Relaxed structures: In0.25Ga0.75N/In0.0625Al0.9375N on GaN(0001)

Each layer is strained to the substrate's lattice, and an alloy is one quasirandom cell.

A superlattice of the two layers (Al23Ga17In8N48), relaxed in r2SCAN:
96
Lattice="6.364 0 0 -3.182 5.5114 0 0 0 31.1409" pbc="T T T"
N 0.018 1.745 0.591
N 1.678 4.64 0.64
N -1.663 4.653 0.615
N 3.18 1.838 0.697
Ga 1.571 0.912 1.337
Ga 4.806 0.927 1.3
Ga 3.203 3.696 1.308
In -0.006 3.665 1.401
N 4.892 0.989 3.239
N 3.295 3.744 3.237
N 1.504 0.876 3.325
N -0.074 3.633 3.524
Ga 0.006 1.822 4.088
In 3.198 1.851 4.06
Ga -1.607 4.611 4.071
In 1.644 4.625 4.123
N -0.004 1.832 6.099
N -1.612 4.602 6.066
N 3.188 1.857 6.198
N 1.608 4.602 6.246
Ga -0.019 3.69 6.743
Ga 1.597 0.914 6.752
Ga 4.768 0.932 6.809
Ga 3.2 3.684 6.829
N 1.687 0.875 8.689
N 4.684 0.889 8.739
N -0.009 3.791 8.701
N 3.189 3.675 8.793
In 0.016 1.848 9.447
Ga 3.175 1.831 9.431
Ga -1.588 4.618 9.4
Ga 1.588 4.61 9.393
N -1.664 4.662 11.346
N 3.173 1.832 11.438
N 1.669 4.648 11.359
N 0.016 1.757 11.54
Ga 3.196 3.696 12.03
Ga 1.588 0.9 12.134
Ga 4.779 0.917 12.087
In -0.01 3.715 12.199
N 4.862 0.96 14.025
N 3.291 3.729 13.983
N 1.509 0.849 14.115
N -0.084 3.621 14.316
Ga -0.006 1.798 14.844
In 3.187 1.843 14.853
Ga -1.618 4.59 14.869
In 1.643 4.601 14.906
N -0.015 1.806 16.86
N -1.62 4.582 16.871
N 3.174 1.826 17.007
N 1.588 4.583 17.039
Al 1.565 0.9 17.486
Al 4.775 0.915 17.529
Al -0.027 3.647 17.466
Al 3.183 3.665 17.529
N 1.572 0.904 19.378
N 4.774 0.916 19.407
N -0.021 3.652 19.367
N 3.184 3.665 19.396
Al 3.172 1.831 19.947
Al 1.583 4.577 19.936
Al -0.007 1.829 19.982
Al -1.601 4.579 19.958
N 3.173 1.837 21.826
N -1.602 4.581 21.832
N 1.59 4.577 21.819
N -0.003 1.831 21.875
Al 1.608 0.898 22.406
Al 4.744 0.896 22.395
Al -0.004 3.693 22.407
Al 3.175 3.667 22.423
N 1.716 0.839 24.273
N 4.643 0.838 24.265
N 3.179 3.671 24.335
N -0.002 3.818 24.273
In -0.005 1.832 24.932
Al 3.181 1.82 24.91
Al -1.582 4.594 24.918
Al 1.578 4.595 24.919
N 3.186 1.834 26.816
N -1.586 4.592 26.829
N 1.59 4.594 26.829
N 0.001 1.837 27.048
Al 3.184 3.669 27.411
Al 1.617 0.91 27.454
Al 4.752 0.909 27.462
Al 0.003 3.696 27.47
N 1.621 0.916 29.325
N 4.754 0.915 29.339
N 3.186 3.667 29.308
N 0.006 3.694 29.354
Al 0.01 1.825 29.858
Al 3.183 1.837 29.929
Al -1.596 4.605 29.894
Al 1.607 4.6 29.909
